Relaxed point defects in Al3O3N (R-3m)

Each is one defect in a periodic cell, named by the atoms that it adds and removes. Nearby atoms may have rearranged, and its site needn't be the most stable one. Unless it was free, the lattice is the bulk crystal's, which may come from another functional.

F in place of one O atom (Al78FN26O77, charge +1), relaxed in r2SCAN:
182
Lattice="11.234 -3.243 4.6514 8.4255 1.6215 -9.3027 2.8085 8.1075 9.3027" pbc="T T T"
Al 14.04 0.004 -6.969
Al 9.837 2.419 -6.966
N 8.424 1.622 -5.98
O 11.235 1.708 -5.803
O 9.899 4.012 -5.807
Al 11.233 -0.001 -5.127
Al 11.229 3.243 -4.646
Al 8.429 1.619 -4.166
Al 14.037 1.617 -4.173
O 8.428 -0.088 -3.495
O 14.05 -0.082 -3.49
O 6.95 2.474 -3.493
O 9.905 2.475 -3.493
O 12.57 2.476 -3.494
O 15.553 2.475 -3.5
O 11.238 4.779 -3.495
N 11.236 0.001 -3.314
N 16.857 0.028 -3.305
N 8.426 4.866 -3.314
Al 9.831 -0.806 -2.322
Al 12.636 -0.812 -2.321
Al 15.444 -0.831 -2.325
Al 18.255 -0.811 -2.317
Al 5.621 1.619 -2.321
Al 11.232 1.622 -2.322
Al 7.024 4.054 -2.321
Al 9.832 4.054 -2.322
Al 12.638 4.054 -2.325
Al 15.44 4.058 -2.32
Al 16.748 1.578 -2.243
N 16.873 3.23 -1.36
N 14.04 -1.624 -1.331
N 5.617 3.244 -1.333
N 11.239 3.243 -1.33
O 16.849 -1.534 -1.154
O 4.293 0.765 -1.156
O 6.949 0.769 -1.151
O 18.168 0.777 -1.154
O 8.427 3.332 -1.151
O 14.056 3.324 -1.156
O 9.758 5.633 -1.153
O 12.72 5.629 -1.155
O 11.236 8.19 -1.151
O 9.904 0.77 -1.149
O 12.557 0.767 -1.149
O 15.497 0.762 -1.131
Al 2.826 1.612 -0.485
Al 8.426 1.624 -0.479
Al 14.016 1.623 -0.465
Al 19.658 1.623 -0.475
Al 11.238 6.481 -0.478
Al 5.617 0 0
Al 11.229 0 0.004
Al 16.853 -0.02 0.02
Al 8.426 4.871 -0.002
Al 14.044 4.865 0.005
Al 11.237 9.711 0.001
Al 14.041 -1.624 0.483
Al 5.617 3.248 0.479
Al 11.234 3.244 0.483
Al 16.86 3.239 0.482
Al 14.043 8.106 0.485
O 16.85 1.533 1.15
O 15.381 4.093 1.146
O 4.287 -0.764 1.158
O 6.948 -0.764 1.159
O 9.901 -0.766 1.165
O 12.564 -0.768 1.156
O 15.52 -0.771 1.16
O 5.612 1.537 1.151
O 11.231 1.538 1.164
O 4.141 4.1 1.16
O 7.096 4.102 1.151
O 9.755 4.096 1.158
O 12.716 4.095 1.155
O 18.331 4.101 1.151
O 8.427 6.401 1.157
O 14.047 6.398 1.154
O 9.9 8.968 1.159
O 12.564 8.957 1.16
N 2.8 1.625 1.331
N 8.425 1.624 1.338
N 14.043 1.624 1.343
N 11.236 6.485 1.336
N 16.852 6.492 1.345
Al 11.236 -1.629 2.317
Al 4.209 0.811 2.324
Al 7.01 0.812 2.303
Al 9.827 0.814 2.331
Al 12.642 0.814 2.32
Al 15.448 0.811 2.33
Al 2.818 3.243 2.335
Al 14.043 3.246 2.329
Al 19.661 3.244 2.331
Al 8.422 3.256 2.303
Al 7.02 5.68 2.325
Al 9.831 5.677 2.328
Al 12.64 5.674 2.328
Al 15.449 5.677 2.33
Al 18.257 5.679 2.333
Al 11.233 8.105 2.331
N 5.62 0.009 3.318
N 11.238 -0.004 3.307
N 8.424 4.86 3.318
N 14.045 4.865 3.318
N 19.66 4.866 3.32
O 9.907 -2.469 3.506
O 12.566 -2.473 3.503
O 8.428 0.11 3.527
O 14.039 0.085 3.505
O 4.129 2.389 3.497
O 7.058 2.412 3.473
O 9.738 2.376 3.527
O 12.708 2.387 3.506
O 15.375 2.392 3.497
O 18.33 2.392 3.497
O 11.233 4.945 3.502
O 5.611 4.959 3.498
O 16.853 4.955 3.5
O 6.948 7.254 3.499
O 9.904 7.252 3.5
O 12.564 7.252 3.499
O 15.522 7.258 3.503
O 18.185 7.262 3.505
Al 8.427 -1.614 4.177
Al 11.229 3.241 4.178
Al 16.854 3.247 4.172
Al 5.589 3.262 4.168
Al 8.426 8.104 4.173
Al 8.323 1.681 4.59
Al 14.058 1.631 4.652
Al 5.617 6.49 4.653
Al 11.235 6.487 4.652
Al 16.85 6.488 4.654
Al 11.39 -0.091 5.081
Al 2.808 4.866 5.137
Al 8.429 4.872 5.129
Al 14.048 4.866 5.132
Al 19.661 4.862 5.133
O 11.241 -1.719 5.809
F 9.87 0.788 5.753
O 12.725 0.855 5.81
O 8.442 3.131 5.803
O 14.034 3.159 5.809
O 4.29 5.715 5.809
O 6.951 5.712 5.808
O 9.907 5.711 5.812
O 12.564 5.711 5.807
O 15.523 5.721 5.809
O 18.187 5.725 5.808
O 5.618 8.02 5.809
N 5.623 3.24 5.982
N 11.212 3.226 5.998
N 16.85 3.247 5.986
N 8.429 8.106 5.986
Al 12.637 2.435 6.987
Al 15.445 2.438 6.98
Al 5.617 4.866 6.977
Al 11.252 4.878 6.977
Al 16.848 4.864 6.98
Al 4.216 7.293 6.979
Al 7.023 7.296 6.977
Al 9.833 7.3 6.98
Al 9.816 2.543 7.061
N 14.039 1.623 7.973
N 5.621 6.484 7.973
N 11.236 6.489 7.973
O 6.96 4.003 8.147
O 12.561 4.013 8.15
O 11.219 1.716 8.15
O 9.898 4.036 8.172
O 15.519 4.012 8.151
O 8.426 6.577 8.152
O 14.04 6.573 8.153
Al 8.413 4.888 8.84
Al 14.044 4.866 8.826
Al 11.251 3.253 9.325
Al 11.235 6.489 9.786
O 12.566 2.476 10.463
O 11.237 4.783 10.465
N 14.044 4.859 10.64
Al 12.639 4.056 11.637

F in place of one O atom (Al78FN26O77, charge -1), relaxed in r2SCAN:
182
Lattice="11.234 -3.243 4.6514 8.4255 1.6215 -9.3027 2.8085 8.1075 9.3027" pbc="T T T"
Al 9.828 2.433 -7
N 8.431 1.613 -5.99
O 11.239 1.702 -5.818
O 9.935 3.997 -5.805
Al 11.233 0.003 -5.142
Al 11.23 3.251 -4.669
Al 8.419 1.632 -4.177
Al 14.028 1.622 -4.173
O 8.428 -0.082 -3.505
O 14.042 -0.089 -3.502
O 6.937 2.446 -3.471
O 9.901 2.474 -3.504
O 12.549 2.479 -3.506
O 15.466 2.468 -3.467
O 11.236 4.785 -3.503
N 8.416 4.873 -3.373
N 11.235 0.004 -3.328
N 16.866 0.004 -3.318
Al 7.024 4.055 -2.354
Al 9.82 4.063 -2.36
Al 9.831 -0.802 -2.334
Al 12.638 -0.805 -2.332
Al 15.445 -0.814 -2.324
Al 18.258 -0.816 -2.313
Al 5.623 1.616 -2.316
Al 11.228 1.629 -2.336
Al 16.833 1.617 -2.328
Al 12.636 4.057 -2.334
N 14.034 -1.624 -1.337
N 5.623 3.244 -1.335
N 16.878 3.23 -1.34
N 11.228 3.252 -1.344
O 16.822 -1.573 -1.163
O 4.291 0.767 -1.157
O 6.949 0.766 -1.155
O 9.904 0.775 -1.164
O 12.559 0.774 -1.164
O 15.491 0.755 -1.158
O 8.427 3.335 -1.174
O 14.047 3.333 -1.156
O 9.752 5.633 -1.173
O 12.714 5.633 -1.159
O 11.242 8.187 -1.16
O 18.078 0.66 -1.038
Al 19.619 1.649 -0.595
Al 2.808 1.627 -0.49
Al 8.426 1.63 -0.489
Al 14.036 1.625 -0.487
Al 11.232 6.479 -0.489
Al 5.621 0.002 0.002
Al 11.236 0.007 -0.006
Al 16.81 -0.038 0.019
Al 8.428 4.863 -0.013
Al 14.049 4.862 -0.008
Al 11.244 9.704 -0.009
Al 14.035 -1.626 0.476
Al 5.63 3.241 0.478
Al 11.232 3.245 0.471
Al 16.868 3.235 0.487
Al 14.052 8.101 0.475
O 4.292 -0.77 1.15
O 6.946 -0.766 1.147
O 9.914 -0.762 1.145
O 12.566 -0.764 1.147
O 11.241 1.538 1.143
O 9.756 4.1 1.141
O 12.716 4.096 1.145
O 15.381 4.095 1.147
O 8.428 6.396 1.146
O 14.048 6.394 1.148
O 15.51 -0.781 1.162
O 5.625 1.536 1.154
O 16.831 1.534 1.17
O 4.172 4.105 1.152
O 7.105 4.096 1.15
O 18.32 4.122 1.172
O 9.899 8.938 1.155
O 12.578 8.93 1.152
N 2.821 1.618 1.322
N 8.428 1.624 1.322
N 14.044 1.622 1.327
N 11.236 6.477 1.326
N 16.853 6.492 1.334
Al 5.624 -1.616 2.324
Al 11.242 -1.621 2.328
Al 4.217 0.814 2.323
Al 7.031 0.817 2.339
Al 9.835 0.813 2.32
Al 12.645 0.815 2.328
Al 15.449 0.813 2.328
Al 2.811 3.249 2.304
Al 8.429 3.236 2.337
Al 14.046 3.244 2.315
Al 19.66 3.245 2.297
Al 7.026 5.671 2.319
Al 9.834 5.667 2.319
Al 12.64 5.67 2.32
Al 15.451 5.676 2.32
Al 18.255 5.68 2.334
Al 11.236 8.102 2.317
N 5.616 -0.001 3.316
N 11.244 -0.001 3.317
N 8.43 4.87 3.315
N 14.047 4.865 3.31
N 19.661 4.864 3.316
O 8.42 0.062 3.447
O 9.775 2.411 3.447
O 9.909 -2.486 3.484
O 12.581 -2.487 3.475
O 14.061 0.086 3.478
O 4.153 2.39 3.487
O 7.124 2.377 3.511
O 12.727 2.401 3.481
O 15.382 2.397 3.491
O 18.335 2.389 3.484
O 5.626 4.946 3.492
O 11.24 4.945 3.496
O 16.851 4.955 3.499
O 6.946 7.247 3.492
O 9.908 7.246 3.492
O 12.566 7.248 3.49
O 15.522 7.254 3.493
O 18.187 7.257 3.5
Al 8.446 -1.614 4.165
Al 5.639 3.231 4.166
Al 11.24 3.226 4.164
Al 16.863 3.244 4.165
Al 8.425 8.091 4.167
Al 14.069 1.635 4.643
Al 5.617 6.481 4.645
Al 11.237 6.486 4.645
Al 16.853 6.491 4.649
Al 8.539 1.559 4.714
Al 2.799 4.869 5.127
Al 8.425 4.878 5.129
Al 14.047 4.87 5.126
Al 19.659 4.86 5.129
Al 11.215 0.015 5.159
O 11.258 -1.801 5.739
O 12.807 0.886 5.74
O 8.407 3.211 5.836
O 14.062 3.178 5.805
O 4.287 5.72 5.8
O 6.944 5.727 5.8
O 9.913 5.723 5.8
O 12.565 5.721 5.799
O 15.523 5.723 5.801
O 18.182 5.722 5.802
O 5.621 8.02 5.798
N 5.612 3.247 5.98
N 11.24 3.233 5.984
N 16.861 3.247 5.979
N 8.427 8.102 5.982
F 10.862 0.217 6.857
Al 7.026 2.43 6.953
Al 12.645 2.438 6.99
Al 15.456 2.432 6.97
Al 9.825 2.455 6.974
Al 5.619 4.863 6.97
Al 11.239 4.873 6.977
Al 16.853 4.865 6.973
Al 4.219 7.296 6.967
Al 7.023 7.298 6.974
Al 9.833 7.3 6.972
N 14.053 1.625 7.964
N 5.622 6.482 7.963
N 11.238 6.5 7.965
O 6.95 4.007 8.148
O 9.901 4.049 8.145
O 15.529 4.012 8.144
O 12.583 4.059 8.138
O 8.426 6.577 8.145
O 14.046 6.584 8.141
O 11.276 1.856 8.265
Al 8.423 4.873 8.821
Al 14.056 4.879 8.816
Al 11.246 3.304 9.322
Al 11.238 6.505 9.78
O 12.583 2.503 10.482
O 11.238 4.802 10.465
N 14.051 4.871 10.63
Al 12.646 4.057 11.633

One interstitial Ag atom (AgAl36N12O36, charge +1), loosely relaxed in r2SCAN:
85
Lattice="5.617 -6.486 -4.6514 -2.8085 8.1075 -4.6514 5.617 6.486 4.6514" pbc="T T T"
O 2.865 2.655 -7.931
Al 4.248 2.372 -6.933
N 2.888 1.463 -5.863
O 5.661 1.846 -5.831
O 1.344 3.954 -5.824
O 4.276 4.014 -5.809
O 4.211 -0.934 -5.718
Al 5.492 0.278 -5.203
Al 2.797 4.862 -5.172
Al 5.621 3.314 -4.653
Al 5.708 -1.925 -4.52
Ag 4.928 -3.998 -4.36
Al 0.033 6.44 -4.162
Al 5.6 6.452 -4.165
Al 2.794 1.591 -4.099
O 0.018 4.742 -3.557
O 7.159 -2.281 -3.512
O 4.028 -2.204 -3.456
O 6.919 2.441 -3.505
O 1.329 2.459 -3.5
O 4.295 2.452 -3.493
O 5.602 4.758 -3.48
O 1.486 7.337 -3.497
O 4.131 7.341 -3.516
O 2.815 9.632 -3.515
O 2.747 -0.074 -3.423
N 5.591 -0.104 -3.419
O -1.408 7.173 -3.415
O 7.069 7.198 -3.444
N 8.412 4.816 -3.313
N 2.811 4.885 -3.336
N -0.005 9.735 -3.325
N 5.64 9.687 -3.318
Al 1.425 4.046 -2.416
Al 2.823 6.507 -2.358
Al 1.432 8.973 -2.353
Al 8.387 -3.238 -2.35
Al 4.13 -0.787 -2.273
Al 7.051 -0.799 -2.3
Al 5.587 1.618 -2.342
Al 4.204 4.046 -2.324
Al 7.009 4.018 -2.311
Al 8.421 6.422 -2.312
Al 4.219 8.898 -2.334
Al 5.611 11.336 -2.312
Al 7.047 8.776 -2.244
N 0.022 3.35 -1.453
N 2.774 -1.648 -1.299
N 8.416 -1.637 -1.321
N 5.595 3.227 -1.329
N 2.799 8.1 -1.346
O 5.593 -1.523 -1.182
O 9.859 0.696 -1.175
O 4.258 0.773 -1.186
O 6.889 0.751 -1.202
O 8.39 3.306 -1.162
O 2.789 3.357 -1.175
O 4.119 5.641 -1.166
O 1.339 10.52 -1.163
O 4.292 10.456 -1.167
O 1.289 0.744 -1.121
O 1.331 5.63 -1.069
O 7.085 5.589 -1.139
O 5.623 8.153 -1.149
Al 2.749 1.647 -0.473
Al 8.351 1.571 -0.505
Al 5.615 6.462 -0.465
Al 2.823 11.315 -0.48
Al 5.587 -0.011 -0.012
Al 2.874 4.889 0.009
Al 8.335 4.871 0.039
Al 5.62 9.7 -0.015
Al 2.846 14.418 0.055
Al 5.598 3.231 0.482
Al 2.803 8.099 0.469
O 4.286 8.932 1.139
O 4.145 4.102 1.156
O 7.058 4.069 1.178
O 2.815 6.418 1.162
N 5.61 6.462 1.341
Al 4.193 10.503 2.247
Al 4.209 5.658 2.34
Al 5.62 8.086 2.323
Al 6.995 5.652 2.355
O 5.614 4.901 3.508

One interstitial Ag atom (AgAl36N12O36, charge +3), loosely relaxed in r2SCAN:
85
Lattice="5.617 -6.486 -4.6514 -2.8085 8.1075 -4.6514 5.617 6.486 4.6514" pbc="T T T"
Al 4.217 2.433 -6.951
Al 1.408 2.421 -6.912
N 2.801 1.637 -5.98
O 4.103 -0.823 -5.849
O 5.592 1.721 -5.807
O 1.267 3.994 -5.83
O 4.289 4.054 -5.804
Al 5.574 0.011 -5.172
Al 2.766 4.835 -5.122
Al 2.628 8.05 -4.661
Al -2.706 8.083 -4.666
Al 5.59 3.199 -4.633
Al 2.776 1.617 -4.162
Al -0.029 6.472 -4.168
Al 5.862 -3.133 -4.077
Al 5.616 6.287 -4.014
O 4.14 -2.529 -3.608
O 5.572 -4.882 -3.532
O 2.78 -0.103 -3.511
O 6.901 2.434 -3.476
O 1.302 2.498 -3.468
O 4.234 2.452 -3.491
O 5.58 4.664 -3.452
O -0.03 4.77 -3.47
O -1.492 7.35 -3.49
O 1.426 7.315 -3.466
O 7.066 7.357 -3.493
O 2.802 9.591 -3.483
O 7.217 -2.331 -3.402
N 5.518 -0.059 -3.374
N 8.357 4.884 -3.351
O 4.122 7.276 -3.438
N 5.66 9.778 -3.361
N 2.774 4.853 -3.305
N -0.028 9.73 -3.321
Al 6.91 -0.811 -2.367
Al 0.056 1.618 -2.376
Al 9.782 4.122 -2.387
Al 4.15 -0.802 -2.315
Al 5.505 1.615 -2.343
Al 4.16 4.02 -2.3
Al 6.991 3.988 -2.305
Al 1.371 4.07 -2.3
Al 2.761 6.468 -2.289
Al 8.404 6.49 -2.33
Al 1.374 8.906 -2.31
Al 4.141 8.901 -2.268
Al 0.033 11.317 -2.327
Al 5.54 11.384 -2.293
N 2.774 -1.631 -1.336
N 5.556 3.215 -1.313
N 2.756 8.095 -1.289
O 5.536 -1.609 -1.184
N 8.409 -1.487 -1.225
O 6.587 0.629 -1.249
O 4.166 0.737 -1.177
O 1.354 0.773 -1.185
N -0.123 3.214 -1.224
O 8.418 3.437 -1.18
O 7.046 5.659 -1.193
O 5.585 8.21 -1.178
O 4.259 10.489 -1.184
O 10.101 0.827 -1.131
O 2.732 3.346 -1.114
O 1.441 5.605 -1.124
O 4.108 5.629 -1.142
O 1.281 10.541 -1.147
Al 2.784 1.631 -0.48
Al 5.584 6.493 -0.505
Al 2.784 11.355 -0.499
Ag 8.267 0.37 -0.246
Al 9.501 2.433 -0.217
Al 2.851 4.901 0.02
Al 8.351 4.95 -0.042
Al 5.581 9.729 0.006
Al 5.63 3.198 0.483
Al 2.783 8.11 0.532
O 7.095 4.091 1.145
O 4.149 4.096 1.219
O 2.802 6.403 1.219
O 4.28 8.981 1.179
N 5.626 6.499 1.299
Al 4.268 5.676 2.28
Al 7.009 5.676 2.304
O 5.607 4.955 3.48

One interstitial Ag atom (AgAl36N12O36, charge -1), loosely relaxed in r2SCAN:
85
Lattice="5.617 -6.486 -4.6514 -2.8085 8.1075 -4.6514 5.617 6.486 4.6514" pbc="T T T"
O 2.702 3.196 -8.154
Al 4.164 2.455 -6.95
Al 5.491 4.916 -6.918
N 2.763 1.648 -5.985
O 4.133 -0.803 -5.869
O 1.309 4.011 -5.866
O 5.535 1.74 -5.787
O 4.195 4.027 -5.786
Al 5.563 0.064 -5.129
Al 2.744 4.876 -5.131
Al 2.908 -1.5 -4.707
Al 2.723 7.984 -4.656
Al 5.602 -6.415 -4.647
Al 0.019 3.201 -4.633
Al 5.549 3.267 -4.607
Al 5.556 -3.209 -4.186
Al 2.796 1.669 -4.168
Al -0.088 6.481 -4.157
Al 5.57 6.484 -4.128
O 2.742 9.346 -3.576
O 4.159 -2.335 -3.493
O 6.938 -2.324 -3.459
O 2.826 0.006 -3.508
O 1.298 2.483 -3.516
O -0.011 4.78 -3.491
O 1.384 7.278 -3.476
O 4.098 7.296 -3.468
O -1.53 7.392 -3.483
O 7.012 7.428 -3.488
O 4.256 2.522 -3.446
O 6.882 2.517 -3.446
O 5.563 4.791 -3.427
N 8.394 4.899 -3.416
N 5.554 0.055 -3.316
N 2.758 4.872 -3.325
N -0.085 9.765 -3.312
Al 8.372 6.518 -2.391
Al 4.135 -0.761 -2.342
Al 6.937 -0.764 -2.314
Al -0.01 1.639 -2.325
Al 5.566 1.65 -2.276
Al 1.362 4.068 -2.337
Al 4.17 4.085 -2.252
Al 7.003 4.095 -2.333
Al 2.751 6.504 -2.335
Al 4.129 8.898 -2.259
Al 6.968 8.939 -2.329
Al 1.352 8.982 -2.329
Al 5.56 11.409 -2.279
N 2.733 -1.591 -1.319
N 8.315 -1.563 -1.281
N -0.046 3.272 -1.347
N 2.716 8.129 -1.303
O 5.536 -1.536 -1.167
O 1.291 0.827 -1.157
O 4.229 0.765 -1.161
O 6.904 0.787 -1.156
O 9.883 0.821 -1.171
N 5.656 3.236 -1.186
O 2.716 3.317 -1.246
O 8.431 3.348 -1.222
O 1.396 5.676 -1.161
O 4.091 5.721 -1.234
O 7.096 5.678 -1.222
O 5.607 8.177 -1.212
O 1.148 10.486 -1.074
O 4.412 10.384 -1.01
Al 2.784 11.368 -0.702
Al 8.439 1.623 -0.596
Al 2.776 1.66 -0.484
Al 5.593 6.465 -0.503
Al 2.586 5.013 0.039
Al 2.745 8.196 0.501
Al 6.438 2.763 0.606
Ag 4.419 3.925 0.799
O 7.352 4.29 0.998
N 8.186 1.752 1.225
O 2.675 6.535 1.212
O 4.267 8.949 1.173
N 5.57 6.508 1.317
O 5.823 3.203 2.202
Al 4.18 10.558 2.245
Al 6.932 5.629 2.289
Al 4.114 5.743 2.381
O 5.533 5.124 3.585

One interstitial Ag atom (AgAl36N12O36, atomic moments summing to 0.7 μB), loosely relaxed in r2SCAN:
85
Lattice="5.617 -6.486 -4.6514 -2.8085 8.1075 -4.6514 5.617 6.486 4.6514" pbc="T T T"
O 2.725 3.206 -8.149
Al 4.167 2.45 -6.949
Al 5.477 4.867 -6.859
N 2.759 1.65 -5.984
O 4.111 -0.807 -5.864
O 1.3 4.012 -5.858
O 5.529 1.742 -5.792
O 4.187 4.021 -5.778
Al 5.526 0.072 -5.134
Al 2.736 4.874 -5.125
Al 2.886 -1.514 -4.696
Al 2.746 7.991 -4.657
Al 5.618 -6.399 -4.635
Al 5.544 3.239 -4.587
Al 5.575 -3.206 -4.194
Al 2.779 1.667 -4.168
Al -0.077 6.492 -4.157
Al 5.601 6.468 -4.134
O 4.179 -2.335 -3.488
O 6.99 -2.323 -3.474
O 2.823 0 -3.504
O 1.277 2.484 -3.526
O -0.031 4.781 -3.511
O 1.401 7.292 -3.485
O 4.122 7.272 -3.473
O -1.51 7.407 -3.475
O 7.021 7.431 -3.49
O 2.79 9.345 -3.549
O 4.249 2.51 -3.434
O 6.885 2.501 -3.431
O 5.555 4.782 -3.417
N 8.383 4.906 -3.416
N 5.576 0.045 -3.321
N 2.748 4.867 -3.321
N -0.047 9.791 -3.311
Al 1.344 4.063 -2.358
Al 2.74 6.504 -2.356
Al 8.371 6.52 -2.383
Al 2.828 -3.171 -2.29
Al 4.158 -0.754 -2.34
Al 6.96 -0.772 -2.305
Al 5.582 1.637 -2.27
Al 4.161 4.08 -2.273
Al 7.003 4.092 -2.328
Al 4.154 8.858 -2.274
Al 6.969 8.939 -2.331
Al 1.374 8.976 -2.315
N -0.05 3.276 -1.354
N 2.774 -1.581 -1.312
N 8.38 -1.595 -1.312
N 2.73 8.108 -1.3
O 5.574 -1.542 -1.166
O 1.302 0.835 -1.169
O 4.252 0.77 -1.152
O 6.927 0.763 -1.154
O 9.89 0.83 -1.168
N 5.66 3.225 -1.184
O 2.718 3.336 -1.212
O 8.424 3.357 -1.208
O 1.345 5.697 -1.205
O 4.057 5.692 -1.184
O 7.082 5.671 -1.203
O 5.594 8.182 -1.205
O 4.365 10.428 -1.091
O 1.138 10.456 -1.04
Al 2.758 11.384 -0.705
Al 8.441 1.633 -0.585
Al 2.782 1.645 -0.491
Al 5.588 6.468 -0.499
Al 2.504 5.09 -0.01
Al 5.589 9.715 -0.003
Al 2.742 8.187 0.502
Ag 4.332 3.889 0.645
Al 6.413 2.791 0.653
O 7.359 4.262 1.065
N 8.208 1.751 1.235
O 2.707 6.497 1.201
O 4.257 8.958 1.156
N 5.567 6.477 1.322
O 5.585 3.292 2.158
Al 4.168 10.566 2.25
Al 6.968 5.651 2.313
Al 5.601 8.132 2.313
Al 4.17 5.755 2.414
O 5.576 5.141 3.604

One interstitial Ag atom (AgAl36N12O36, charge +2, atomic moments summing to 0.9 μB), loosely relaxed in r2SCAN:
85
Lattice="5.617 -6.486 -4.6514 -2.8085 8.1075 -4.6514 5.617 6.486 4.6514" pbc="T T T"
O 2.876 2.718 -7.99
Al 4.26 2.393 -6.955
N 2.887 1.488 -5.89
O 5.657 1.845 -5.839
O 1.339 3.959 -5.826
O 4.278 4.012 -5.817
O 4.21 -0.932 -5.731
Al 5.512 0.273 -5.216
Al 2.805 4.862 -5.169
Al 5.622 3.311 -4.658
Al 2.771 8.089 -4.662
Al 5.724 -1.909 -4.494
Ag 4.713 -4.003 -4.327
Al 5.611 6.449 -4.167
Al 2.795 1.606 -4.11
Al 0.038 6.435 -4.142
O 7.155 -2.308 -3.507
O 4.031 -2.195 -3.479
O 6.921 2.438 -3.504
O 1.324 2.463 -3.476
O 4.296 2.452 -3.5
O 0.016 4.723 -3.496
O 5.605 4.758 -3.482
O 7.08 7.222 -3.451
O 1.494 7.334 -3.489
O 4.153 7.359 -3.515
O 2.851 9.629 -3.51
O 2.75 -0.064 -3.432
N 5.59 -0.11 -3.429
O -1.413 7.19 -3.424
N 5.682 9.714 -3.351
N 8.415 4.815 -3.315
N 2.811 4.883 -3.334
N 0.014 9.735 -3.33
Al 5.579 1.619 -2.352
Al 1.445 4.036 -2.382
Al 2.836 6.505 -2.359
Al 8.4 -3.242 -2.345
Al 4.134 -0.774 -2.271
Al 7.045 -0.817 -2.305
Al 4.208 4.045 -2.325
Al 7.003 4.023 -2.322
Al 8.429 6.423 -2.322
Al 4.224 8.889 -2.318
Al 1.44 8.972 -2.348
Al 5.586 11.354 -2.281
Al 7.064 8.769 -2.236
N 0.019 3.311 -1.352
N 2.779 -1.641 -1.289
N 8.418 -1.632 -1.322
N 5.603 3.226 -1.329
N 2.805 8.094 -1.339
O 5.589 -1.528 -1.184
O 6.861 0.731 -1.22
O 9.856 0.713 -1.182
O 4.257 0.772 -1.189
O 8.399 3.295 -1.155
O 2.791 3.352 -1.171
O 4.12 5.638 -1.168
O 5.628 8.16 -1.157
O 1.344 10.516 -1.163
O 4.3 10.453 -1.168
O 1.279 0.751 -1.125
O 1.328 5.609 -1.069
O 7.084 5.6 -1.149
Al 8.292 1.535 -0.561
Al 2.754 1.641 -0.475
Al 5.609 6.46 -0.47
Al 2.819 11.316 -0.482
Al 2.88 4.882 0.013
Al 8.319 4.899 0.033
Al 5.627 9.7 -0.004
Al 2.857 14.411 0.044
Al 5.599 3.232 0.483
Al 2.806 8.095 0.477
O 4.146 4.097 1.158
O 7.07 4.068 1.18
O 2.811 6.411 1.163
O 4.298 8.936 1.162
N 5.61 6.455 1.335
Al 4.208 5.65 2.33
Al 5.62 8.065 2.315
Al 4.181 10.499 2.267
Al 6.997 5.655 2.351
O 5.617 4.903 3.5
